Relaxed structures: P-3m1 Ge2As2Te5(0001) on P63/mmc MoS2(0001)

4 cells of Ge2As2Te5(0001) on 7 of MoS2(0001), with [1-210] along [5-4-10]; the film is strained by +2.2% and +2.2% in the plane and −1.8% along its normal. The learned potential PET-MAD placed the film on the substrate, for up to three pairs of terminations. DFT then relaxed up to 6 Å on each side of the interface, with the rest of the substrate held and the rest of the film rigid, and the same atoms of each slab alone.

The interface (16 As, 16 Ge, 28 Mo, 56 S and 40 Te atoms), relaxed in r2SCAN+rVV10:
156
Lattice="-1.5874 8.2483 0 -6.3495 -5.4989 0 0 0 69.12" pbc="T T F"
S -6.351 -1.832 6.981
S -3.176 -1.832 6.981
S -4.763 0.918 6.981
S -1.589 0.918 6.981
S -6.351 3.667 6.981
S -3.176 3.667 6.981
S -1.589 6.417 6.981
Mo -6.352 -3.666 8.536
Mo -4.764 -0.916 8.536
Mo -1.59 -0.916 8.536
Mo -6.352 1.833 8.536
Mo -3.177 1.833 8.536
Mo -4.764 4.583 8.536
Mo -1.59 4.583 8.536
S -6.352 -1.831 10.092
S -3.177 -1.831 10.092
S -4.764 0.918 10.092
S -1.589 0.918 10.092
S -6.352 3.668 10.092
S -3.177 3.668 10.092
S -1.589 6.417 10.092
S -6.349 -3.666 13.142
S -4.762 -0.916 13.142
S -1.587 -0.916 13.142
S -6.349 1.833 13.142
S -3.175 1.833 13.142
S -4.762 4.582 13.142
S -1.587 4.582 13.142
Mo -6.349 -1.833 14.697
Mo -3.175 -1.833 14.697
Mo -4.762 0.916 14.697
Mo -1.587 0.916 14.697
Mo -6.349 3.666 14.697
Mo -3.175 3.666 14.697
Mo -1.587 6.415 14.697
S -6.349 -3.666 16.253
S -4.762 -0.916 16.253
S -1.587 -0.916 16.253
S -6.349 1.833 16.253
S -3.175 1.833 16.253
S -4.762 4.582 16.253
S -1.587 4.582 16.253
S -6.349 -1.833 19.343
S -3.175 -1.833 19.343
S -4.762 0.916 19.343
S -1.587 0.916 19.343
S -6.349 3.666 19.343
S -3.175 3.666 19.343
S -1.587 6.415 19.343
Mo -6.349 -3.666 20.898
Mo -4.762 -0.916 20.898
Mo -1.587 -0.916 20.898
Mo -6.349 1.833 20.898
Mo -3.175 1.833 20.898
Mo -4.762 4.582 20.898
Mo -1.587 4.582 20.898
S -6.349 -1.833 22.454
S -3.175 -1.833 22.454
S -4.762 0.916 22.454
S -1.587 0.916 22.454
S -6.349 3.666 22.454
S -3.175 3.666 22.454
S -1.587 6.415 22.454
S -6.35 -3.669 25.516
S -4.766 -0.916 25.513
S -1.59 -0.916 25.504
S -6.345 1.834 25.512
S -3.176 1.827 25.515
S -4.762 4.575 25.508
S -1.584 4.579 25.507
Mo -6.349 -1.836 27.069
Mo -3.177 -1.839 27.058
Mo -4.763 0.913 27.074
Mo -1.589 0.912 27.069
Mo -6.349 3.663 27.07
Mo -3.171 3.662 27.063
Mo -1.588 6.415 27.056
S -6.351 -3.669 28.631
S -4.76 -0.923 28.626
S -1.594 -0.928 28.605
S -6.357 1.832 28.625
S -3.173 1.832 28.631
S -4.753 4.578 28.613
S -1.585 4.591 28.61
Te -4.159 -3.279 32.049
Te -4.908 0.824 32.047
Te -0.934 -0.522 32.062
Te -1.749 3.553 32.065
As -6.371 -3.876 33.596
As -3.208 -1.126 33.578
As -7.16 0.25 33.584
As -3.981 2.979 33.59
Te -5.729 -1.446 35.398
Te -2.568 1.296 35.4
Te -6.531 2.664 35.404
Te -3.354 5.422 35.396
Ge -4.038 -3.394 37.109
Ge -0.863 -0.645 37.109
Ge -4.831 0.73 37.109
Ge -1.657 3.479 37.109
Te -6.53 -3.71 38.864
Te -3.356 -0.96 38.864
Te -7.324 0.415 38.864
Te -4.149 3.164 38.864
Ge -5.63 -1.561 40.601
Ge -2.455 1.188 40.601
Ge -6.424 2.563 40.601
Ge -3.249 5.313 40.601
Te -4.134 -3.274 42.284
Te -0.959 -0.524 42.284
Te -4.928 0.85 42.284
Te -1.753 3.6 42.284
As -6.419 -3.862 44.128
As -3.245 -1.112 44.128
As -7.213 0.262 44.128
As -4.038 3.012 44.128
Te -5.704 -1.453 45.624
Te -2.529 1.297 45.624
Te -6.497 2.671 45.624
Te -3.323 5.421 45.624
Te -4.118 -3.294 48.681
Te -0.943 -0.545 48.681
Te -4.912 0.83 48.681
Te -1.737 3.579 48.681
As -6.384 -3.892 50.174
As -3.209 -1.143 50.174
As -7.178 0.232 50.174
As -4.003 2.981 50.174
Te -5.717 -1.447 52.03
Te -2.542 1.303 52.03
Te -6.511 2.678 52.03
Te -3.336 5.427 52.03
Ge -4.038 -3.394 53.687
Ge -0.863 -0.645 53.687
Ge -4.831 0.73 53.687
Ge -1.657 3.479 53.687
Te -6.53 -3.71 55.443
Te -3.356 -0.96 55.443
Te -7.324 0.415 55.443
Te -4.149 3.164 55.443
Ge -5.63 -1.561 57.18
Ge -2.455 1.188 57.18
Ge -6.424 2.563 57.18
Ge -3.249 5.313 57.18
Te -4.141 -3.258 58.853
Te -0.966 -0.509 58.853
Te -4.934 0.866 58.853
Te -1.759 3.615 58.853
As -6.435 -3.859 60.659
As -3.26 -1.11 60.659
As -7.229 0.265 60.659
As -4.054 3.014 60.659
Te -5.725 -1.433 62.184
Te -2.55 1.317 62.184
Te -6.519 2.692 62.184
Te -3.344 5.441 62.184

The strained slab of P-3m1 Ge2As2Te5(0001) alone (16 As, 16 Ge and 40 Te atoms), relaxed in r2SCAN+rVV10:
72
Lattice="-1.5874 8.2483 0 -6.3495 -5.4989 0 0 0 43.2" pbc="T T F"
Te -4.135 -3.301 6.526
Te -0.961 -0.552 6.526
Te -4.928 0.823 6.528
Te -1.753 3.573 6.529
As -6.375 -3.882 8.049
As -3.2 -1.133 8.05
As -7.17 0.244 8.051
As -3.995 2.993 8.05
Te -5.741 -1.463 9.864
Te -2.566 1.286 9.863
Te -6.534 2.662 9.864
Te -3.36 5.41 9.863
Ge -4.048 -3.401 11.565
Ge -0.873 -0.652 11.565
Ge -4.841 0.723 11.565
Ge -1.666 3.472 11.565
Te -6.54 -3.717 13.321
Te -3.365 -0.967 13.321
Te -7.334 0.407 13.321
Te -4.159 3.157 13.321
Ge -5.64 -1.568 15.058
Ge -2.465 1.181 15.058
Ge -6.433 2.556 15.058
Ge -3.259 5.305 15.058
Te -4.144 -3.281 16.741
Te -0.969 -0.531 16.741
Te -4.937 0.843 16.741
Te -1.763 3.593 16.741
As -6.429 -3.869 18.585
As -3.254 -1.12 18.585
As -7.223 0.255 18.585
As -4.048 3.005 18.585
Te -5.713 -1.46 20.08
Te -2.539 1.289 20.08
Te -6.507 2.664 20.08
Te -3.332 5.414 20.08
Te -4.128 -3.302 23.137
Te -0.953 -0.552 23.137
Te -4.921 0.823 23.137
Te -1.747 3.572 23.137
As -6.394 -3.899 24.631
As -3.219 -1.15 24.631
As -7.187 0.225 24.631
As -4.013 2.974 24.631
Te -5.727 -1.454 26.486
Te -2.552 1.296 26.486
Te -6.52 2.67 26.486
Te -3.346 5.42 26.486
Ge -4.048 -3.401 28.144
Ge -0.873 -0.652 28.144
Ge -4.841 0.723 28.144
Ge -1.666 3.472 28.144
Te -6.54 -3.717 29.899
Te -3.365 -0.967 29.899
Te -7.334 0.407 29.899
Te -4.159 3.157 29.899
Ge -5.64 -1.568 31.636
Ge -2.465 1.181 31.636
Ge -6.433 2.556 31.636
Ge -3.259 5.305 31.636
Te -4.15 -3.265 33.31
Te -0.975 -0.516 33.31
Te -4.944 0.859 33.31
Te -1.769 3.608 33.31
As -6.445 -3.867 35.116
As -3.27 -1.117 35.116
As -7.239 0.258 35.116
As -4.064 3.007 35.116
Te -5.734 -1.44 36.64
Te -2.56 1.31 36.64
Te -6.528 2.684 36.64
Te -3.353 5.434 36.64
